Relaxed structures from a DFT study of Rh on Mo's site in free-standing monolayer 2H-MoS2

They can include metastable forms and reference structures, such as a clean host or a free molecule. Learned potentials proposed many of the starting structures, and made any amorphous part.

A slab (Mo35RhS72, charge +1), relaxed in rev-vdW-DF2:
108
Lattice="19.0201 0 0 -9.5101 16.4719 0 0 0 19" pbc="T T F"
S 6.379 1.841 7.93
S 9.524 1.834 7.93
S 12.682 1.829 7.929
S 15.86 1.811 7.936
S 3.252 1.878 7.915
S -1.564 4.542 7.933
S 1.603 4.571 7.914
S 4.783 4.604 7.93
S 7.944 4.587 7.93
S 11.106 4.579 7.931
S 14.272 4.564 7.933
S -3.17 7.305 7.935
S -0.001 7.304 7.936
S 3.171 7.318 7.929
S 6.35 7.331 7.929
S 9.519 7.328 7.931
S 12.683 7.322 7.931
S -4.768 10.074 7.935
S -1.598 10.058 7.932
S 1.57 10.054 7.931
S 4.741 10.053 7.929
S 7.924 10.068 7.928
S 11.089 10.078 7.932
S -6.358 12.846 7.932
S -3.185 12.819 7.935
S -0.018 12.805 7.931
S 3.14 12.794 7.927
S 6.293 12.777 7.927
S 9.498 12.83 7.935
S 4.702 15.534 7.927
S 7.791 15.48 7.896
S -4.75 15.575 7.913
S -1.586 15.559 7.929
S 1.567 15.551 7.93
S 0.058 1.729 8.008
S -7.984 15.658 8.007
Mo 6.349 0.004 9.499
Mo 9.506 0.002 9.5
Mo 3.246 0.09 9.5
Mo -1.559 2.718 9.501
Mo 11.106 2.748 9.5
Mo 14.271 2.731 9.5
Mo 1.701 2.767 9.5
Mo 4.809 2.776 9.5
Mo 7.952 2.756 9.5
Mo 0.014 5.465 9.5
Mo 3.178 5.496 9.5
Mo 6.362 5.508 9.5
Mo 9.525 5.499 9.5
Mo 12.689 5.49 9.5
Mo 15.861 5.466 9.5
Mo -1.589 8.225 9.5
Mo 1.583 8.225 9.5
Mo 4.755 8.232 9.5
Mo 7.933 8.245 9.5
Mo 11.099 8.244 9.5
Mo 14.262 8.234 9.5
Mo -3.182 10.984 9.5
Mo -0.014 10.973 9.5
Mo 3.154 10.969 9.5
Mo 6.327 10.962 9.5
Mo 9.501 10.993 9.5
Mo 12.664 11.003 9.5
Mo -1.595 13.731 9.499
Mo 1.567 13.719 9.5
Mo 4.716 13.704 9.5
Mo 7.862 13.703 9.5
Mo -7.935 13.762 9.499
Mo -4.77 13.752 9.499
Rh 9.262 16.329 9.5
Mo 6.288 16.429 9.5
Mo 3.147 16.47 9.5
S 0.058 1.728 10.993
S -7.984 15.658 10.992
S 6.379 1.84 11.069
S 9.524 1.834 11.07
S 12.682 1.828 11.071
S 15.86 1.81 11.065
S 3.252 1.877 11.085
S -1.564 4.543 11.068
S 1.604 4.571 11.086
S 4.783 4.604 11.069
S 7.944 4.587 11.069
S 11.106 4.579 11.069
S 14.272 4.565 11.068
S -3.17 7.306 11.065
S -0.001 7.304 11.065
S 3.171 7.319 11.071
S 6.35 7.331 11.07
S 9.519 7.328 11.069
S 12.683 7.323 11.069
S -4.769 10.074 11.065
S -1.598 10.059 11.067
S 1.571 10.054 11.068
S 4.741 10.053 11.07
S 7.924 10.068 11.071
S 11.089 10.078 11.067
S -6.358 12.846 11.067
S -3.185 12.819 11.064
S -0.018 12.805 11.068
S 3.139 12.794 11.073
S 6.293 12.777 11.073
S 9.498 12.83 11.064
S 4.702 15.533 11.073
S 7.791 15.479 11.104
S -4.749 15.575 11.085
S -1.587 15.559 11.07
S 1.567 15.551 11.07

A slab (Mo35RhS72, net moment 1 μB), relaxed in rev-vdW-DF2:
108
Lattice="19.0201 0 0 -9.5101 16.4719 0 0 0 19" pbc="T T F"
S 7.71 15.397 7.728
S 15.91 1.832 7.942
S 7.921 10.044 7.942
S 6.282 12.743 7.9
S 3.134 12.792 7.942
S 9.534 12.793 7.917
S 4.702 15.535 7.916
S 6.329 1.835 8.001
S 9.509 1.829 7.972
S 12.693 1.829 7.951
S -1.559 4.596 7.999
S 1.6 4.602 8.017
S 4.755 4.571 8.004
S 7.925 4.569 7.978
S 11.103 4.569 7.96
S 14.284 4.571 7.958
S -3.163 7.326 7.97
S 0.003 7.332 7.987
S 3.169 7.323 7.986
S 6.337 7.309 7.972
S 9.515 7.309 7.958
S 12.689 7.313 7.958
S 4.735 10.045 7.956
S -4.753 10.069 7.966
S -1.591 10.071 7.974
S 1.571 10.063 7.972
S 11.107 10.054 7.951
S -6.329 12.818 7.975
S -3.18 12.821 7.983
S -0.018 12.812 7.971
S -4.781 15.573 8.009
S -1.6 15.562 7.984
S 1.567 15.553 7.96
S 3.154 1.838 8.058
S 0.039 1.864 8.084
S -8.007 15.581 8.098
Mo 7.889 13.679 9.406
Mo 6.356 16.415 9.415
Mo 9.511 0 9.541
Mo 11.11 2.741 9.528
Mo 14.293 2.73 9.513
Mo -3.17 5.498 9.541
Mo 9.521 5.485 9.532
Mo 12.692 5.481 9.526
Mo -4.755 8.235 9.532
Mo -1.588 8.246 9.546
Mo 4.757 8.238 9.542
Mo 7.93 8.228 9.525
Mo 11.101 8.227 9.523
Mo -3.176 10.984 9.543
Mo -0.008 10.986 9.542
Mo 3.161 10.978 9.529
Mo 6.326 10.956 9.51
Mo 9.505 10.966 9.503
Mo 12.679 10.977 9.533
Mo -1.591 13.729 9.548
Mo 1.576 13.723 9.529
Mo 4.733 13.704 9.484
Mo 11.094 13.684 9.544
Mo 3.163 16.466 9.515
Mo 6.339 0.004 9.566
Mo 7.935 2.745 9.551
Mo -1.547 2.774 9.572
Mo 1.596 2.828 9.637
Mo 4.765 2.756 9.588
Mo 0.012 5.525 9.574
Mo 3.186 5.516 9.574
Mo 6.35 5.492 9.553
Mo 1.584 8.248 9.553
Mo -4.759 13.73 9.56
Mo -6.333 16.46 9.616
Rh 0.269 0.295 9.799
S 8.004 15.559 10.906
S 6.34 12.812 11.04
S 4.785 15.544 11.035
S 6.364 1.834 11.136
S 9.532 1.83 11.107
S 12.706 1.821 11.085
S 15.874 1.761 11.058
S -1.599 4.614 11.126
S 4.777 4.597 11.141
S 7.945 4.579 11.113
S 11.11 4.569 11.096
S 14.272 4.553 11.093
S -3.179 7.329 11.108
S 6.354 7.331 11.108
S 9.519 7.319 11.094
S 12.681 7.312 11.094
S -0.005 7.356 11.131
S 3.181 7.354 11.127
S -4.763 10.061 11.104
S -1.592 10.075 11.113
S 1.583 10.082 11.112
S 4.754 10.074 11.099
S 7.925 10.063 11.081
S 11.083 10.06 11.086
S -6.345 12.79 11.12
S -3.171 12.807 11.119
S 0 12.815 11.109
S 3.172 12.814 11.088
S 9.461 12.807 11.052
S -1.574 15.557 11.119
S 1.596 15.553 11.098
S 3.197 1.849 11.176
S 1.608 4.668 11.173
S -7.874 15.506 11.196
S -4.729 15.545 11.15
S 0.012 2.033 11.272

A slab (Mo35RhS72, charge -1), relaxed in rev-vdW-DF2:
108
Lattice="19.0201 0 0 -9.5101 16.4719 0 0 0 19" pbc="T T F"
S 7.763 15.388 7.713
S 9.511 1.825 7.944
S 12.708 1.825 7.923
S 15.94 1.83 7.923
S 11.109 4.561 7.934
S 14.296 4.565 7.933
S -3.16 7.334 7.943
S 6.333 7.301 7.945
S 9.518 7.297 7.931
S 12.696 7.304 7.931
S 4.732 10.045 7.923
S 7.914 10.024 7.911
S 11.114 10.036 7.923
S -4.753 10.07 7.936
S -1.593 10.081 7.945
S 1.57 10.071 7.942
S 6.293 12.734 7.861
S 9.538 12.742 7.88
S -6.345 12.816 7.938
S -0.02 12.818 7.94
S 3.139 12.795 7.91
S 4.722 15.531 7.882
S 1.573 15.553 7.929
S 3.137 1.845 8.042
S 6.319 1.833 7.977
S 0.057 1.936 8.046
S -1.554 4.616 7.98
S 1.604 4.635 7.996
S 4.749 4.571 7.982
S 7.924 4.562 7.953
S 0.003 7.349 7.961
S 3.168 7.336 7.961
S -3.191 12.826 7.955
S -4.807 15.574 7.98
S -1.608 15.563 7.955
S -8.093 15.586 8.108
Mo 7.916 13.631 9.377
Mo 4.746 13.7 9.448
Mo 6.386 16.396 9.378
Mo 6.326 0 9.536
Mo 7.933 2.737 9.524
Mo 11.117 2.732 9.499
Mo 14.309 2.723 9.486
Mo -3.168 5.51 9.515
Mo 6.347 5.487 9.528
Mo 9.524 5.475 9.505
Mo 12.7 5.472 9.499
Mo -4.753 8.238 9.504
Mo 4.756 8.243 9.515
Mo 7.928 8.214 9.496
Mo 11.107 8.213 9.495
Mo -1.588 8.26 9.521
Mo 1.584 8.263 9.528
Mo 9.503 10.935 9.473
Mo -6.337 10.976 9.503
Mo -3.179 10.988 9.513
Mo -0.009 10.994 9.513
Mo 3.161 10.982 9.498
Mo 6.319 10.951 9.477
Mo 11.06 13.632 9.515
Mo -4.776 13.731 9.53
Mo -1.596 13.731 9.517
Mo 1.578 13.724 9.496
Mo 0.001 16.468 9.51
Mo 3.176 16.46 9.482
Mo -1.531 2.799 9.558
Mo 4.758 2.755 9.566
Mo 1.593 2.875 9.625
Mo 3.189 5.536 9.554
Mo 0.015 5.553 9.556
Mo -6.359 16.45 9.586
Rh 0.313 0.413 9.766
S 8.077 15.557 10.827
S 15.898 1.746 11.027
S 6.348 12.804 11.01
S 9.456 12.758 11.032
S 4.809 15.538 10.999
S 3.186 1.846 11.15
S 6.358 1.827 11.107
S 9.535 1.823 11.077
S 12.718 1.812 11.054
S 14.282 4.545 11.066
S -1.599 4.64 11.105
S 4.775 4.597 11.118
S 7.946 4.571 11.085
S 11.116 4.56 11.067
S -3.178 7.339 11.082
S 6.351 7.326 11.08
S 9.521 7.308 11.065
S 12.688 7.304 11.066
S -0.006 7.381 11.11
S 3.183 7.373 11.105
S 7.916 10.046 11.05
S 11.089 10.044 11.056
S -4.763 10.064 11.076
S -1.594 10.089 11.085
S 1.583 10.097 11.084
S 4.753 10.079 11.071
S -6.359 12.787 11.098
S -3.181 12.813 11.085
S -0.001 12.823 11.078
S 3.179 12.819 11.053
S -7.924 15.505 11.149
S -4.752 15.545 11.119
S -1.581 15.557 11.087
S 1.603 15.552 11.064
S 1.613 4.708 11.16
S 0.015 2.11 11.287

A slab (Mo35RhS72, charge -2, net moment 1 μB), relaxed in rev-vdW-DF2:
108
Lattice="19.0201 0 0 -9.5101 16.4719 0 0 0 19" pbc="T T F"
S 7.73 15.474 7.743
S -6.279 12.775 7.845
S 6.258 12.754 7.836
S 9.509 12.799 7.839
S -7.772 15.517 7.776
S 6.341 1.842 7.927
S 9.514 1.833 7.921
S 12.691 1.839 7.925
S 4.749 4.586 7.935
S 7.925 4.574 7.922
S 11.104 4.573 7.922
S 14.281 4.576 7.935
S -3.155 7.311 7.923
S 0 7.307 7.937
S 3.154 7.313 7.921
S 6.332 7.313 7.91
S 9.513 7.312 7.903
S 12.692 7.311 7.911
S -4.733 10.049 7.893
S 4.724 10.041 7.889
S -1.578 10.055 7.907
S 1.569 10.053 7.906
S 7.914 10.052 7.875
S 11.107 10.055 7.877
S -3.145 12.803 7.892
S -0.005 12.804 7.901
S 3.13 12.795 7.886
S 4.691 15.548 7.871
S -4.701 15.56 7.871
S -1.573 15.558 7.907
S 1.569 15.556 7.906
S 3.154 1.883 7.954
S 15.893 1.864 7.957
S -1.561 4.549 7.985
S 1.572 4.555 7.982
S 0.017 1.653 8.185
Rh 9.469 15.885 9.204
Mo 3.274 0.032 9.449
Mo -6.323 10.975 9.443
Mo 6.315 10.963 9.439
Mo 9.508 10.984 9.419
Mo -7.85 13.717 9.376
Mo -4.734 13.719 9.443
Mo 4.72 13.705 9.438
Mo 7.828 13.694 9.367
Mo 6.247 16.468 9.441
Mo 7.933 2.746 9.489
Mo 11.099 2.743 9.489
Mo 4.767 2.763 9.506
Mo 14.271 2.75 9.504
Mo -3.165 5.506 9.509
Mo 0.004 5.51 9.541
Mo 3.17 5.513 9.509
Mo 6.344 5.497 9.49
Mo 9.515 5.492 9.482
Mo 12.686 5.492 9.49
Mo -4.747 8.237 9.477
Mo -1.582 8.243 9.492
Mo 1.581 8.243 9.492
Mo 4.746 8.236 9.475
Mo 7.924 8.24 9.461
Mo 11.1 8.24 9.462
Mo -3.161 10.978 9.466
Mo -0.004 10.98 9.476
Mo 3.154 10.974 9.463
Mo -1.578 13.723 9.471
Mo 1.571 13.72 9.469
Mo -3.153 16.461 9.477
Mo 0 16.468 9.482
Mo 3.151 16.459 9.475
Mo -1.574 2.765 9.606
Mo 1.613 2.775 9.605
S 9.504 12.85 10.932
S 7.9 15.55 10.903
S -7.942 15.608 10.881
S 6.346 7.337 11.041
S 9.512 7.336 11.033
S 12.678 7.334 11.042
S -4.756 10.076 11.031
S -1.588 10.078 11.048
S 1.581 10.077 11.048
S 4.749 10.07 11.029
S 7.93 10.088 11.003
S 11.087 10.09 11.005
S -6.339 12.819 10.999
S -3.17 12.81 11.028
S -0.004 12.809 11.043
S 3.159 12.802 11.027
S 6.321 12.8 10.995
S -4.733 15.534 11.04
S -1.579 15.547 11.048
S 1.578 15.544 11.047
S 4.727 15.522 11.031
S 3.211 1.81 11.083
S 6.356 1.823 11.055
S 9.515 1.826 11.054
S 12.678 1.819 11.054
S 15.838 1.788 11.073
S -1.595 4.624 11.115
S 1.606 4.63 11.118
S 4.767 4.592 11.071
S 7.932 4.58 11.052
S 11.097 4.578 11.052
S 14.264 4.58 11.069
S -3.172 7.34 11.062
S 3.173 7.344 11.063
S 0 7.353 11.078
S 0.015 2.015 11.258
